Relaxed structures: Al0.0625Ga0.9375N/In0.125Ga0.875N on GaN(0001)

Each layer is strained to the substrate's lattice, and an alloy is one quasirandom cell.

A superlattice of the two layers (Al2Ga42In4N48), relaxed in r2SCAN:
96
Lattice="6.364 0 0 -3.182 5.5114 0 0 0 31.365" pbc="T T T"
N 3.182 3.671 0.602
N 1.563 0.923 0.66
N 4.801 0.923 0.66
N 0 3.63 0.827
Al 0 1.811 1.302
Ga 3.182 1.833 1.276
Ga -1.609 4.59 1.321
Ga 1.609 4.59 1.321
N 0 1.812 3.192
N 3.182 1.832 3.23
N -1.602 4.585 3.258
N 1.603 4.585 3.258
Ga 1.588 0.914 3.873
Ga 4.777 0.914 3.873
Ga 0 3.653 3.853
Ga 3.182 3.661 3.896
N 1.591 0.915 5.818
N 4.773 0.915 5.818
N 0 3.665 5.806
N 3.182 3.665 5.836
Ga 0 1.833 6.454
Ga 3.182 1.827 6.464
Ga -1.586 4.588 6.454
Ga 1.586 4.588 6.454
N 0 1.836 8.396
N 3.182 1.83 8.409
N -1.586 4.594 8.402
N 1.586 4.594 8.402
Ga 1.586 0.919 9.046
Ga 4.778 0.919 9.046
Ga 0 3.669 9.046
Ga 3.182 3.674 9.025
N 1.552 0.941 10.997
N 4.811 0.941 10.997
N 0 3.634 10.997
N 3.182 3.679 10.962
Al 0 1.841 11.618
Ga 3.182 1.843 11.597
Ga -1.593 4.593 11.605
Ga 1.593 4.593 11.605
N 0 1.845 13.518
N 3.182 1.852 13.533
N -1.598 4.594 13.546
N 1.597 4.594 13.546
Ga 1.603 0.923 14.164
Ga 4.761 0.923 14.164
Ga 0 3.69 14.179
Ga 3.182 3.675 14.199
N 1.688 0.88 16.092
N 4.676 0.88 16.092
N 0 3.787 16.119
N 3.182 3.672 16.159
In 0 1.832 16.843
Ga 3.182 1.833 16.817
Ga -1.597 4.614 16.788
Ga 1.597 4.614 16.788
N -1.682 4.66 18.735
N 1.682 4.66 18.735
N 3.182 1.837 18.808
N 0 1.744 18.938
Ga 3.182 3.69 19.441
Ga 1.601 0.91 19.507
Ga 4.763 0.91 19.507
In 0 3.72 19.542
N 3.182 3.677 21.421
N 1.598 0.907 21.471
N 4.766 0.907 21.471
N 0 3.675 21.648
Ga 0 1.812 22.149
Ga 3.182 1.845 22.101
Ga -1.616 4.593 22.155
Ga 1.616 4.593 22.155
N 3.182 1.851 24.05
N 0 1.828 24.111
N -1.611 4.593 24.093
N 1.611 4.593 24.093
Ga 1.612 0.917 24.715
Ga 4.752 0.917 24.715
Ga 0 3.691 24.708
Ga 3.182 3.666 24.753
N 1.695 0.877 26.641
N 4.669 0.877 26.641
N 3.182 3.665 26.711
N 0 3.786 26.655
Ga -1.595 4.611 27.334
Ga 1.595 4.611 27.334
In 0 1.828 27.375
Ga 3.182 1.829 27.376
N -1.682 4.657 29.283
N 1.682 4.657 29.283
N 3.182 1.832 29.364
N 0 1.739 29.47
Ga 3.182 3.686 29.989
Ga 1.597 0.908 30.057
Ga 4.767 0.908 30.057
In 0 3.713 30.083

A superlattice of the two layers (AlGa44In3N48), relaxed in r2SCAN:
96
Lattice="6.364 0 0 -3.182 5.5114 0 0 0 31.365" pbc="T T T"
N 0 1.816 0.648
N 3.182 1.832 0.628
N -1.603 4.587 0.66
N 1.604 4.587 0.66
Ga 1.594 0.913 1.29
Ga 4.77 0.913 1.29
Ga 0 3.663 1.271
Ga 3.182 3.66 1.302
N 1.594 0.914 3.238
N 4.77 0.914 3.238
N 0 3.668 3.226
N 3.182 3.665 3.249
Ga 0 1.833 3.872
Ga 3.182 1.829 3.887
Ga -1.587 4.587 3.876
Ga 1.587 4.587 3.876
N 0 1.835 5.819
N 3.182 1.831 5.836
N -1.588 4.591 5.828
N 1.588 4.591 5.828
Ga 1.586 0.917 6.472
Ga 4.778 0.917 6.472
Ga 0 3.668 6.471
Ga 3.182 3.674 6.46
N 1.554 0.938 8.425
N 4.81 0.938 8.425
N 0 3.633 8.424
N 3.182 3.676 8.404
Al 0 1.838 9.039
Ga 3.182 1.836 9.034
Ga -1.589 4.593 9.043
Ga 1.589 4.593 9.043
N 0 1.841 10.933
N 3.182 1.839 10.975
N -1.589 4.593 10.99
N 1.589 4.593 10.99
Ga 1.589 0.927 11.607
Ga 4.775 0.927 11.607
Ga 0 3.669 11.628
Ga 3.182 3.671 11.619
N 1.596 0.929 13.554
N 4.768 0.929 13.554
N 0 3.674 13.588
N 3.182 3.668 13.561
Ga 0 1.823 14.201
Ga 3.182 1.839 14.223
Ga -1.606 4.607 14.196
Ga 1.605 4.607 14.196
N 0 1.733 16.132
N -1.683 4.652 16.13
N 1.682 4.652 16.13
N 3.182 1.84 16.194
Ga 1.582 0.919 16.837
Ga 4.782 0.919 16.837
Ga 3.182 3.688 16.829
In 0 3.678 16.873
N 1.585 0.921 18.81
N 4.778 0.921 18.81
N 3.182 3.683 18.795
N 0 3.676 18.986
Ga 3.182 1.846 19.445
Ga 0 1.822 19.516
Ga -1.612 4.604 19.5
Ga 1.612 4.604 19.5
N 3.182 1.851 21.4
N -1.608 4.599 21.444
N 1.608 4.599 21.444
N 0 1.833 21.475
Ga 1.613 0.921 22.075
Ga 4.751 0.921 22.075
Ga 0 3.697 22.068
Ga 3.182 3.67 22.102
N 1.694 0.877 24.004
N 4.67 0.877 24.004
N 0 3.786 24.018
N 3.182 3.666 24.064
In 0 1.829 24.743
Ga 3.182 1.832 24.739
Ga -1.596 4.609 24.696
Ga 1.596 4.609 24.696
N -1.683 4.652 26.649
N 1.684 4.652 26.649
N 3.182 1.833 26.729
N 0 1.737 26.845
Ga 1.6 0.903 27.422
Ga 4.764 0.903 27.421
Ga 3.182 3.684 27.367
In 0 3.714 27.456
N 1.6 0.898 29.388
N 4.765 0.898 29.388
N 3.182 3.668 29.355
N 0 3.668 29.564
Ga 3.182 1.831 30.031
Ga 0 1.803 30.06
Ga -1.612 4.588 30.081
Ga 1.612 4.588 30.081
